Relaxed crystal structures

LaRu2Si (Cmcm), relaxed in r2SCAN:
{"group": "Cmcm", "cell": {"a": 4.36, "b": 16.305, "c": 4.279}, "sites": [["La", "4c", 0, 0.1051, 0.25], ["Ru", "4c", 0, 0.4699, 0.25], ["Ru", "4c", 0, 0.7498, 0.25], ["Si", "4c", 0, 0.3164, 0.25]]}

LaRu5 (P6/mmm), relaxed in r2SCAN:
{"group": "P6/mmm", "cell": {"a": 5.291, "c": 4.336}, "sites": [["La", "1a", 0, 0, 0], ["Ru", "2c", "1/3", "2/3", 0], ["Ru", "3g", 0.5, 0, 0.5]]}

LaRu2 (Fd-3m), relaxed in r2SCAN:
{"group": "Fd-3m", "origin": 2, "cell": {"a": 7.69}, "sites": [["La", "8a", 0.125, 0.125, 0.125], ["Ru", "16d", 0.5, 0.5, 0.5]]}

LaRu2 (Fd-3m), no spin, relaxed in r2SCAN:
{"group": "Fd-3m", "origin": 2, "cell": {"a": 7.676}, "sites": [["La", "8a", 0.125, 0.125, 0.125], ["Ru", "16d", 0.5, 0.5, 0.5]]}

LaRu2 (Fd-3m), relaxed in PBEsol:
{"group": "Fd-3m", "origin": 2, "cell": {"a": 7.601}, "sites": [["La", "8a", 0.125, 0.125, 0.125], ["Ru", "16d", 0.5, 0.5, 0.5]]}

La3RuSi3 (C2/m), relaxed in r2SCAN:
{"group": "C2/m", "cell": {"a": 11.555, "b": 4.371, "c": 14.252, "beta": 112.45}, "sites": [["La", "4i", 0.0218, 0, 0.3789], ["La", "4i", 0.104, 0, 0.9202], ["La", "4i", 0.2494, 0, 0.2256], ["Ru", "4i", 0.2598, 0, 0.5836], ["Si", "4i", 0.3369, 0, 0.4516], ["Si", "4i", 0.4013, 0, 0.9245], ["Si", "4i", 0.434, 0, 0.7572]]}

LaRuSi2 (P21/m), relaxed in r2SCAN:
{"group": "P2_1/m", "cell": {"a": 4.54, "b": 4.121, "c": 8.388, "beta": 102.69}, "sites": [["La", "2e", 0.0927, 0.25, 0.2017], ["Ru", "2e", 0.38, 0.25, 0.6106], ["Si", "2e", 0.4616, 0.25, 0.9077], ["Si", "2e", 0.8293, 0.25, 0.5062]]}

LaRuSi (P4/nmm), relaxed in r2SCAN:
{"group": "P4/nmm", "origin": 2, "cell": {"a": 4.246, "c": 7.193}, "sites": [["La", "2c", 0.25, 0.25, 0.3132], ["Ru", "2a", 0.75, 0.25, 0], ["Si", "2c", 0.25, 0.25, 0.8374]]}

La2Ru (Pnma), relaxed in r2SCAN:
{"group": "Pnma", "cell": {"a": 7.353, "b": 5.387, "c": 8.454}, "sites": [["La", "4c", 0.033, 0.25, 0.1563], ["La", "4c", 0.1243, 0.25, 0.6068], ["Ru", "4c", 0.2455, 0.25, 0.9333]]}

La4Ru (I41/amd), relaxed in r2SCAN:
{"group": "I4_1/amd", "origin": 2, "cell": {"a": 8.872, "c": 8.799}, "sites": [["La", "16h", 0, 0.041, 0.2088], ["Ru", "4a", 0, 0.75, 0.125]]}
